Relaxed structures: R-3m LaCuO2(01-12) on Fm-3m CaS(100)

2 cells of LaCuO2(01-12) on 3 of CaS(100), with [2-1-10] along [011]; the film is strained by +4.9% and −0.4% in the plane and −1.9% along its normal. The learned potential PET-MAD placed the film on the substrate, for up to three pairs of terminations. DFT then relaxed up to 6 Å on each side of the interface, with the rest of the substrate held and the rest of the film rigid, and the same atoms of each slab alone.

The interface (21 Ca, 12 Cu, 12 La, 24 O and 21 S atoms), relaxed in r2SCAN+rVV10:
90
Lattice="4.0193 0 0 0 12.0579 0 0 0 50.4" pbc="T T F"
S 2.013 2.008 7.496
S 2.013 6.027 7.496
S 2.013 10.046 7.496
Ca 0.003 4.017 7.577
Ca 0.003 8.036 7.577
Ca 0.003 12.055 7.577
Ca 2.012 2.009 10.336
Ca 2.012 6.028 10.336
Ca 2.012 10.047 10.336
S 0.001 -0.001 10.37
S 0.001 4.019 10.37
S 0.001 8.038 10.37
Ca 0 0 13.193
S 2.01 2.01 13.193
Ca 0 4.019 13.193
S 2.01 6.029 13.193
Ca 0 8.039 13.193
S 2.01 10.048 13.193
S 0 0 16.035
Ca 2.01 2.01 16.035
S 0 4.019 16.035
Ca 2.01 6.029 16.035
S 0 8.039 16.035
Ca 2.01 10.048 16.035
Ca 0 0 18.877
S 2.01 2.01 18.877
Ca 0 4.019 18.877
S 2.01 6.029 18.877
Ca 0 8.039 18.877
S 2.01 10.048 18.877
S 0.002 0 21.639
Ca 2.011 2.03 21.673
S 0.002 4.042 21.715
Ca 2.011 10.033 21.688
Ca 2.011 6.044 21.806
S 0.002 8.038 21.796
Ca 0.003 0.083 24.363
S 2.013 1.951 24.46
S 2.013 10.176 24.481
Ca 0.003 3.884 24.553
S 2.013 5.997 24.779
Ca 0.003 8.149 24.767
O 0.004 3.398 26.85
O 0.004 9.185 26.943
Cu 0.005 1.652 27.39
La 2.014 4.543 27.537
La 2.013 10.455 27.453
Cu 0.005 7.582 27.718
O 0.005 11.959 27.897
O 0.005 5.868 28.19
O 2.015 10.53 29.819
O 2.015 4.479 29.912
La 0.005 11.888 30.416
Cu 2.015 2.789 30.496
La 0.005 5.817 30.526
Cu 2.015 8.84 30.453
O 2.015 1.092 31.07
O 2.015 7.173 31.114
O 0.006 5.733 32.901
O 0.006 11.762 32.901
La 2.014 1.015 33.515
Cu 0.002 4.034 33.516
La 2.014 7.044 33.515
Cu 0.002 10.062 33.516
O 0.004 2.331 34.127
O 0.004 8.36 34.127
O 2.015 0.912 35.932
O 2.015 6.941 35.932
La 0.004 2.223 36.546
Cu 2.012 5.241 36.546
La 0.004 8.252 36.546
Cu 2.012 11.27 36.546
O 2.013 3.538 37.157
O 2.013 9.567 37.157
O 0.005 2.176 38.952
O 0.005 8.205 38.952
Cu 0.003 0.49 39.571
La 2.012 3.468 39.579
Cu 0.003 6.518 39.571
La 2.012 9.497 39.579
O 0.004 4.823 40.195
O 0.004 10.852 40.195
O 2.014 3.402 41.955
O 2.014 9.431 41.955
Cu 2.014 1.668 42.423
Cu 2.014 7.697 42.423
La 0.004 4.852 42.513
La 0.004 10.881 42.513
O 2.015 5.99 42.938
O 2.015 12.019 42.938

The strained slab of R-3m LaCuO2(01-12) alone (12 Cu, 12 La and 24 O atoms), relaxed in r2SCAN+rVV10:
48
Lattice="4.0193 0 0 0 12.0579 0 0 0 30.24" pbc="T T F"
O 0.007 3.357 7.174
O 0.006 9.386 7.173
La 2.016 4.502 7.634
La 2.014 10.53 7.634
Cu 0.008 1.658 7.701
Cu 0.007 7.687 7.7
O 0.008 5.958 8.17
O 0.008 11.987 8.17
O 2.017 4.529 9.951
O 2.017 10.558 9.95
Cu 2.017 2.841 10.568
La 0.006 5.895 10.564
Cu 2.017 8.87 10.569
La 0.005 11.924 10.564
O 2.016 1.161 11.186
O 2.016 7.19 11.186
O 0.006 5.809 12.991
O 0.006 11.838 12.991
La 2.015 1.091 13.605
Cu 0.003 4.11 13.606
La 2.015 7.12 13.605
Cu 0.003 10.139 13.606
O 0.004 2.407 14.217
O 0.004 8.436 14.217
O 2.016 0.988 16.022
O 2.016 7.017 16.022
La 0.005 2.299 16.636
Cu 2.012 5.317 16.636
La 0.005 8.328 16.636
Cu 2.012 11.346 16.636
O 2.014 3.615 17.247
O 2.014 9.644 17.247
O 0.006 2.252 19.041
O 0.006 8.281 19.041
Cu 0.004 0.566 19.661
La 2.012 3.544 19.669
Cu 0.004 6.595 19.661
La 2.012 9.573 19.669
O 0.005 4.899 20.285
O 0.005 10.928 20.285
O 2.015 3.478 22.044
O 2.015 9.507 22.044
Cu 2.014 1.744 22.513
Cu 2.014 7.773 22.513
La 0.004 4.928 22.603
La 0.004 10.957 22.603
O 2.015 0.037 23.028
O 2.015 6.066 23.028
